Relaxed point defects in Al2Si2O7 (C2/c)

Each is one defect in a periodic cell, named by the atoms that it adds and removes. Nearby atoms may have rearranged, and its site needn't be the most stable one. Unless it was free, the lattice is the bulk crystal's, which may come from another functional.

One interstitial Ni atom (Al16NiO56Si16, charge +2, atomic moments summing to 1.9 μB), loosely relaxed in r2SCAN:
89
Lattice="-0.0106 -3.828 -8.7464 -6.9103 -7.656 0.0002 -10.3654 3.828 0.0003" pbc="T T T"
Al -11.694 -7.08 -8.555
Al -1.302 -3.31 -8.601
Al -8.22 -3.242 -8.571
Al -4.801 -7.084 -8.525
O -12.735 -8.246 -7.811
O -16.916 -6.968 -7.844
O -9.97 -6.95 -7.839
O -9.326 -4.367 -7.845
O -2.389 -4.391 -7.785
O -13.492 -3.128 -7.801
O -6.566 -3.137 -7.817
O -5.961 -8.232 -7.701
O -8.895 -9.412 -7.554
O -12.324 -5.587 -7.551
O -5.457 -5.586 -7.551
O -8.903 -1.763 -7.575
Si -16.144 -5.848 -6.952
Si -9.365 -5.673 -6.985
Si -12.764 -1.923 -6.939
Si -5.892 -1.918 -6.95
Ni -7.81 -8.052 -6.576
O -14.662 -6.249 -6.556
O -11.263 -2.396 -6.552
O -7.795 -6.136 -6.546
O -4.395 -2.431 -6.527
Si -2.91 -2.027 -6.155
Si -9.763 -1.911 -6.168
Si -13.156 -5.76 -6.137
Si -6.231 -5.664 -6.108
O -6.72 -9.388 -5.565
O -10.134 -5.598 -5.542
O -3.252 -5.597 -5.525
O -6.727 -1.744 -5.542
O -9.629 -8.24 -5.41
O -12.445 -6.977 -5.293
O -5.613 -6.935 -5.257
O -13.212 -4.431 -5.275
O -2.149 -3.151 -5.263
O -9.066 -3.111 -5.275
O -9.765 -0.539 -5.344
O -6.296 -4.356 -5.247
Al -10.778 -7.104 -4.562
Al -14.264 -3.262 -4.539
Al -7.403 -3.215 -4.534
Al -10.852 0.519 -4.511
Al -9.966 -4.382 -4.173
Al -6.459 -0.572 -4.178
Al -6.453 -8.227 -4.074
Al -3.043 -4.433 -4.133
O -7.591 -7.061 -3.472
O -4.758 -0.731 -3.505
O -7.524 0.598 -3.464
O -15.165 -4.522 -3.441
O -8.291 -4.507 -3.443
O -4.072 -3.261 -3.384
O -11.033 -3.243 -3.423
O -11.726 -0.711 -3.438
O -10.619 -5.896 -3.206
O -14.085 -2.07 -3.167
O -7.153 -2.045 -3.175
O -10.626 1.758 -3.2
Si -14.452 -5.738 -2.583
Si -7.579 -5.724 -2.596
Si -11.024 -1.914 -2.554
Si -4.094 -1.907 -2.555
O -6.083 -5.276 -2.175
O -12.973 -5.228 -2.187
O -9.521 -1.444 -2.161
O -2.602 -1.383 -2.188
Si -11.487 -5.73 -1.806
Si -4.584 -5.743 -1.766
Si -8.012 -1.896 -1.773
Si -1.126 -1.912 -1.786
O -8.433 -5.902 -1.175
O -11.892 -2.052 -1.155
O -8.413 1.759 -1.189
O -4.953 -2.051 -1.147
O -10.794 -4.512 -0.93
O -14.94 -3.25 -0.907
O -8.001 -3.241 -0.9
O -7.312 -0.693 -0.898
O -0.392 -0.708 -0.931
O -11.529 0.589 -0.924
O -4.577 0.599 -0.93
O -3.925 -4.552 -0.83
Al -9.141 -4.405 -0.304
Al -12.579 -0.568 -0.166
Al -5.638 -0.556 -0.187
Al -9.083 3.226 -0.208

One interstitial Ni atom (Al16NiO56Si16, charge +4), loosely relaxed in r2SCAN:
89
Lattice="-0.0106 -3.828 -8.7464 -6.9103 -7.656 0.0002 -10.3654 3.828 0.0003" pbc="T T T"
Al -4.707 -7.006 -8.619
Al -8.227 -3.259 -8.583
Al -11.663 -7.081 -8.459
O -5.844 -8.129 -7.982
O -3.026 -6.809 -7.936
O -6.519 -3.046 -7.945
O -12.864 -8.122 -7.778
O -16.797 -6.878 -7.842
O -9.237 -4.452 -7.817
O -9.983 -7.039 -7.732
O -5.406 -5.547 -7.587
O -2.036 -4.319 -7.631
O -8.935 -1.773 -7.612
O -12.262 -5.517 -7.521
O -8.863 -9.413 -7.376
Si -16.065 -5.591 -7.102
Si -5.926 -1.836 -6.985
Si -9.263 -5.778 -6.925
Si -12.685 -1.972 -6.877
O -14.638 -6.025 -6.55
Ni -0.865 -3.125 -6.579
O -4.411 -2.272 -6.593
O -7.765 -6.256 -6.536
O -11.233 -2.571 -6.547
Si -6.268 -5.744 -6.182
Si -9.773 -1.987 -6.231
Si -13.13 -5.626 -6.127
Si -2.985 -1.812 -6.046
O -6.732 -9.369 -5.784
O -6.758 -1.731 -5.563
O -10.135 -5.566 -5.525
O -3.195 -5.542 -5.532
O -10.024 -0.482 -5.524
O -5.561 -6.98 -5.321
O -6.271 -4.39 -5.342
O -13.115 -4.278 -5.29
O -2.195 -3.07 -5.317
O -12.566 -6.862 -5.182
O -9.062 -3.001 -5.177
O -9.802 -8.202 -5.123
Al -7.336 -3.267 -4.562
Al -10.874 -6.996 -4.523
Al -14.268 -3.215 -4.54
Al -6.495 -8.252 -4.264
Al -2.903 -4.381 -4.15
Al -6.528 -0.55 -4.2
Al -9.899 -4.414 -4.15
Al -9.887 0.033 -3.749
O -7.96 0.499 -3.574
O -15.132 -4.567 -3.511
O -8.221 -4.551 -3.492
O -11.604 -0.801 -3.468
O -7.486 -7.122 -3.381
O -3.851 -3.111 -3.425
O -4.868 -0.62 -3.4
O -11.016 -3.39 -3.305
O -10.52 1.678 -3.262
O -7.128 -2.054 -3.208
O -14.06 -2.011 -3.182
O -10.555 -5.912 -3.13
Si -14.548 -5.804 -2.612
Si -7.534 -5.739 -2.579
Si -4.077 -1.801 -2.582
Si -11.059 -2.028 -2.532
O -9.498 -1.318 -2.437
O -12.982 -5.744 -2.166
O -6.07 -5.188 -2.155
O -2.562 -1.248 -2.006
Si -11.381 1.859 -1.867
Si -4.57 -5.692 -1.778
Si -7.997 -1.885 -1.827
Si -11.406 -5.794 -1.737
O -8.508 -5.936 -1.202
O -4.933 -1.994 -1.201
O -8.511 1.739 -1.226
O -11.793 -2.087 -1.096
O -11.44 0.512 -1.058
O -14.987 -3.236 -0.958
O -8.222 -3.2 -0.998
O -7.287 -0.667 -0.977
O -0.464 -0.737 -0.952
O -3.805 -4.514 -0.903
O -10.825 -4.593 -0.796
O -4.158 0.502 -0.795
Al -2.181 0.092 -0.655
Al -12.498 -0.568 -0.188
Al -5.608 -0.531 -0.183
Al -9.172 3.279 -0.229
Al -9.079 -4.452 -0.145

One interstitial Ni atom (Al16NiO56Si16), relaxed in r2SCAN:
89
Lattice="-0.0106 -3.828 -8.7464 -6.9103 -7.656 0.0002 -10.3654 3.828 0.0003" pbc="T T T"
Ni -6.936 -7.642 -8.7
Al -8.217 -10.92 -8.559
Al -4.687 -7.044 -8.565
Al -11.688 -7.087 -8.542
Al -8.228 -3.261 -8.547
O -12.73 -8.272 -7.808
O -16.904 -6.957 -7.826
O -10.019 -6.978 -7.793
O -2.31 -4.466 -7.807
O -9.296 -4.443 -7.846
O -13.413 -3.146 -7.822
O -6.571 -3.149 -7.804
O -8.993 -9.505 -7.583
O -5.585 -8.286 -7.63
O -12.398 -5.619 -7.576
O -8.915 -1.776 -7.57
O -5.388 -5.559 -7.527
Si -16.151 -5.858 -6.875
Si -9.292 -5.76 -6.95
Si -12.712 -1.959 -6.932
Si -5.85 -1.946 -6.941
O -14.687 -6.406 -6.473
O -7.788 -6.164 -6.491
O -11.233 -2.478 -6.517
O -4.373 -2.457 -6.515
Si -13.213 -5.798 -6.151
Si -9.747 -1.946 -6.15
Si -6.266 -5.722 -6.131
Si -2.876 -1.963 -6.147
O -6.687 -9.451 -5.523
O -10.145 -5.589 -5.541
O -3.212 -5.616 -5.531
O -6.699 -1.757 -5.538
O -9.769 -8.266 -5.31
O -12.46 -6.968 -5.282
O -13.267 -4.452 -5.31
O -6.245 -4.387 -5.266
O -9.014 -3.136 -5.285
O -2.143 -3.147 -5.275
O -9.792 -0.599 -5.307
O -5.597 -6.941 -5.25
Al -10.798 -7.081 -4.557
Al -14.287 -3.264 -4.553
Al -7.349 -3.258 -4.549
Al -10.843 0.557 -4.54
Al -6.497 -8.228 -4.179
Al -9.925 -4.394 -4.178
Al -3.051 -4.402 -4.171
Al -6.459 -0.559 -4.189
O -7.605 -7.099 -3.465
O -8.251 -4.541 -3.472
O -15.197 -4.521 -3.442
O -10.948 -3.207 -3.422
O -4.082 -3.217 -3.419
O -11.753 -0.688 -3.445
O -4.795 -0.678 -3.449
O -7.527 0.592 -3.435
O -10.629 -5.871 -3.197
O -14.073 -2.066 -3.192
O -7.158 -2.038 -3.203
O -10.599 1.753 -3.189
Si -7.583 -5.767 -2.598
Si -14.469 -5.72 -2.584
Si -11.001 -1.862 -2.579
Si -4.06 -1.864 -2.582
O -9.523 -1.264 -2.256
O -6.064 -5.333 -2.224
O -12.978 -5.204 -2.217
O -2.56 -1.374 -2.22
Si -11.496 -5.705 -1.797
Si -4.556 -5.73 -1.78
Si -1.084 -1.883 -1.788
Si -8.056 -1.803 -1.849
O -8.467 -5.926 -1.204
O -11.817 -2.037 -1.154
O -8.39 1.771 -1.163
O -8.251 -3.19 -1.068
O -4.851 -1.978 -1.144
O -10.802 -4.508 -0.913
O -3.832 -4.511 -0.935
O -14.902 -3.222 -0.887
O -7.301 -0.693 -0.913
O -0.363 -0.676 -0.928
O -11.481 0.617 -0.917
O -4.608 0.636 -0.912
Al -9.164 -4.447 -0.172
Al -12.526 -0.569 -0.187
Al -5.625 -0.562 -0.17
Al -9.07 3.26 -0.186

One interstitial Ni atom (Al16NiO56Si16, charge +1, atomic moments summing to 1 μB), loosely relaxed in r2SCAN:
89
Lattice="-0.0106 -3.828 -8.7464 -6.9103 -7.656 0.0002 -10.3654 3.828 0.0003" pbc="T T T"
Al -11.73 -7.096 -8.557
Al -4.601 -7.053 -8.554
Al -1.303 -3.266 -8.554
Al -8.226 -3.255 -8.541
Ni -7.092 -7.418 -8.37
O -12.768 -8.272 -7.814
O -10.051 -6.997 -7.809
O -16.897 -6.937 -7.839
O -9.273 -4.453 -7.824
O -2.328 -4.446 -7.802
O -6.557 -3.162 -7.811
O -13.361 -3.144 -7.813
O -5.585 -8.288 -7.691
O -8.97 -9.474 -7.588
O -12.372 -5.617 -7.57
O -5.375 -5.59 -7.552
O -8.905 -1.77 -7.571
Si -9.298 -5.793 -6.98
Si -16.134 -5.858 -6.878
Si -12.698 -1.937 -6.919
Si -5.852 -1.946 -6.948
O -7.724 -6.322 -6.736
O -14.667 -6.38 -6.485
O -11.222 -2.446 -6.507
O -4.365 -2.439 -6.532
Si -6.255 -5.758 -6.157
Si -2.865 -1.961 -6.151
Si -13.187 -5.793 -6.144
Si -9.736 -1.922 -6.146
O -6.683 -9.429 -5.541
O -10.034 -5.628 -5.523
O -3.223 -5.617 -5.534
O -6.686 -1.775 -5.531
O -9.732 -8.275 -5.297
O -12.435 -6.971 -5.283
O -5.586 -6.966 -5.286
O -13.239 -4.448 -5.303
O -6.375 -4.446 -5.3
O -2.139 -3.154 -5.289
O -9.029 -3.121 -5.274
O -9.769 -0.567 -5.313
Al -14.278 -3.274 -4.55
Al -10.775 -7.102 -4.548
Al -7.375 -3.243 -4.547
Al -10.845 0.564 -4.545
Al -6.491 -8.229 -4.172
Al -9.924 -4.39 -4.173
Al -3.056 -4.401 -4.181
Al -6.451 -0.564 -4.19
O -7.519 -7.027 -3.45
O -15.194 -4.533 -3.456
O -11.761 -0.688 -3.452
O -8.261 -4.499 -3.426
O -10.978 -3.22 -3.433
O -4.109 -3.229 -3.445
O -4.791 -0.691 -3.446
O -7.534 0.572 -3.438
O -10.627 -5.875 -3.208
O -14.124 -2.051 -3.2
O -7.154 -2.051 -3.188
O -10.625 1.776 -3.202
Si -14.483 -5.737 -2.593
Si -7.555 -5.709 -2.567
Si -11.018 -1.873 -2.594
Si -4.08 -1.893 -2.582
O -9.535 -1.289 -2.269
O -12.994 -5.222 -2.228
O -2.584 -1.416 -2.182
O -6.081 -5.199 -2.077
Si -8.071 -1.804 -1.854
Si -11.518 -5.729 -1.823
Si -4.556 -5.707 -1.766
Si -1.087 -1.891 -1.78
O -8.44 -5.886 -1.175
O -11.826 -2.046 -1.163
O -4.906 -2.043 -1.152
O -8.401 1.763 -1.169
O -8.261 -3.176 -1.005
O -10.85 -4.523 -0.932
O -3.797 -4.506 -0.923
O -14.916 -3.218 -0.908
O -7.31 -0.711 -0.902
O -0.376 -0.671 -0.927
O -11.432 0.605 -0.915
O -4.601 0.605 -0.944
Al -9.24 -4.472 -0.209
Al -12.479 -0.572 -0.182
Al -5.627 -0.567 -0.187
Al -9.071 3.258 -0.197

One interstitial Ni atom (Al16NiO56Si16, charge +3, atomic moments summing to 1 μB), loosely relaxed in r2SCAN:
89
Lattice="-0.0106 -3.828 -8.7464 -6.9103 -7.656 0.0002 -10.3654 3.828 0.0003" pbc="T T T"
Al -4.722 -7.026 -8.606
Al -8.225 -3.247 -8.58
Al -11.665 -7.074 -8.465
O -5.854 -8.142 -7.956
O -13.418 -3.045 -7.901
O -6.517 -3.045 -7.947
O -12.86 -8.125 -7.782
O -9.995 -7 -7.755
O -16.779 -6.893 -7.8
O -9.234 -4.44 -7.822
O -2.136 -4.368 -7.696
O -5.411 -5.548 -7.588
O -8.925 -1.775 -7.605
O -12.265 -5.522 -7.521
O -8.91 -9.381 -7.445
Si -16.087 -5.59 -7.043
Si -5.922 -1.837 -6.983
Si -9.264 -5.769 -6.934
Si -12.7 -1.975 -6.906
O -14.629 -6.025 -6.554
Ni -0.865 -3.191 -6.578
O -11.229 -2.538 -6.562
O -4.42 -2.281 -6.587
O -7.765 -6.241 -6.533
Si -6.265 -5.733 -6.175
Si -9.755 -1.994 -6.211
Si -13.13 -5.628 -6.124
Si -2.964 -1.812 -6.105
O -6.689 -9.345 -5.712
O -6.76 -1.726 -5.562
O -10.138 -5.575 -5.531
O -3.181 -5.554 -5.534
O -9.929 -0.541 -5.456
O -6.262 -4.37 -5.351
O -2.213 -3.085 -5.353
O -5.543 -6.944 -5.309
O -13.1 -4.293 -5.267
O -12.562 -6.872 -5.188
O -9.047 -3.066 -5.21
O -9.812 -8.218 -5.147
Al -7.337 -3.268 -4.566
Al -10.87 -7.009 -4.534
Al -14.256 -3.208 -4.545
Al -6.478 -8.25 -4.273
Al -9.896 -4.42 -4.159
Al -2.901 -4.364 -4.173
Al -6.529 -0.547 -4.197
Al -9.875 0.045 -3.757
O -7.943 0.51 -3.561
O -15.121 -4.557 -3.508
O -8.218 -4.557 -3.497
O -11.612 -0.781 -3.46
O -7.48 -7.126 -3.392
O -3.855 -3.118 -3.408
O -4.868 -0.624 -3.394
O -10.992 -3.368 -3.317
O -7.143 -2.05 -3.21
O -14.053 -2.006 -3.187
O -10.502 1.676 -3.232
O -10.566 -5.908 -3.144
Si -14.547 -5.79 -2.606
Si -7.535 -5.747 -2.587
Si -4.072 -1.804 -2.576
Si -11.061 -2.01 -2.536
O -9.504 -1.298 -2.418
O -12.982 -5.722 -2.166
O -6.072 -5.192 -2.158
O -2.554 -1.245 -2.008
Si -4.57 -5.699 -1.786
Si -8.006 -1.882 -1.823
Si -11.369 1.866 -1.849
Si -11.409 -5.788 -1.745
O -8.521 -5.936 -1.227
O -4.924 -1.999 -1.189
O -8.505 1.747 -1.218
O -11.807 -2.082 -1.104
O -14.981 -3.248 -0.979
O -8.23 -3.202 -1.003
O -7.285 -0.67 -0.974
O -11.461 0.525 -1.03
O -3.819 -4.522 -0.903
O -0.458 -0.724 -0.942
O -10.836 -4.581 -0.812
O -4.173 0.511 -0.807
Al -2.194 0.103 -0.644
Al -16.081 -4.356 -0.205
Al -12.517 -0.572 -0.181
Al -5.605 -0.531 -0.183
Al -9.093 -4.451 -0.138
